Relaxed point defects in MgZrO3 (R-3)

Each is one defect in a periodic cell, named by the atoms that it adds and removes. Nearby atoms may have rearranged, and its site needn't be the most stable one. Unless it was free, the lattice is the bulk crystal's, which may come from another functional.

One O vacancy (Mg16O47Zr16), relaxed in r2SCAN:
79
Lattice="5.3351 9.2407 0 0 -18.4815 0 0 6.1605 -9.4158" pbc="T T T"
Mg 2.646 -4.608 -9.126
Mg 5.307 0.021 -9.108
Mg 2.639 4.622 -9.12
Mg 5.317 9.246 -9.122
O 1.052 -1.574 -8.252
O 1.04 -10.763 -8.219
O 0.798 -7.523 -8.222
O 3.715 -6.161 -8.232
O 0.76 -4.755 -8.233
O 3.456 -2.902 -8.237
O 3.423 -0.14 -8.217
O 0.794 1.689 -8.221
O 3.716 3.071 -8.229
O 0.763 4.449 -8.218
O 3.441 6.334 -8.224
O 3.432 9.101 -8.226
Zr 5.312 -3.047 -7.454
Zr 2.661 -7.684 -7.421
Zr 2.645 1.552 -7.416
Zr 5.295 6.165 -7.429
Zr 2.615 -1.539 -6.718
Zr 5.321 3.091 -6.708
Zr 2.639 7.724 -6.698
Zr 5.319 12.357 -6.705
O 1.875 -9.068 -5.892
O 1.838 -6.308 -5.901
O 4.524 -4.463 -5.88
O 1.57 -3.054 -5.901
O 1.886 0.146 -5.882
O 4.25 1.58 -5.893
O 1.834 2.926 -5.893
O 4.521 4.78 -5.906
O 1.543 6.207 -5.906
O 4.499 7.55 -5.906
O 4.252 10.812 -5.905
Mg 2.652 -4.604 -5.011
Mg 5.33 0.036 -5.005
Mg 2.645 4.63 -5.007
Mg 5.317 9.257 -5.01
Mg 2.657 -7.683 -4.413
Mg 5.319 -3.105 -4.41
Mg 2.65 1.552 -4.409
Mg 5.313 6.17 -4.414
O 1.053 -13.875 -3.517
O 0.785 -10.612 -3.533
O 3.717 -9.248 -3.522
O 0.77 -7.839 -3.519
O 3.463 -5.986 -3.512
O 1.049 -4.626 -3.52
O 3.435 -3.216 -3.521
O 0.793 -1.369 -3.52
O 3.72 -0.006 -3.52
O 0.767 1.398 -3.516
O 3.462 3.254 -3.516
O 3.428 6.02 -3.527
Zr 2.642 -10.772 -2.724
Zr 5.318 -6.157 -2.709
Zr 2.647 -1.531 -2.717
Zr 5.317 3.09 -2.716
Zr 2.648 -4.614 -1.995
Zr 5.315 0.007 -1.998
Zr 2.649 4.63 -1.995
Zr 5.312 9.243 -1.999
O 1.858 -12.163 -1.199
O 1.838 -9.398 -1.204
O 4.533 -7.547 -1.19
O 1.58 -6.139 -1.196
O 4.502 -4.775 -1.189
O 1.861 -2.924 -1.195
O 4.244 -1.514 -1.194
O 1.83 -0.156 -1.189
O 4.529 1.695 -1.194
O 1.58 3.108 -1.19
O 4.504 4.464 -1.193
O 4.245 7.719 -1.199
Mg 2.651 -7.698 -0.305
Mg 5.314 -3.07 -0.3
Mg 2.647 1.551 -0.3
Mg 5.315 6.163 -0.294
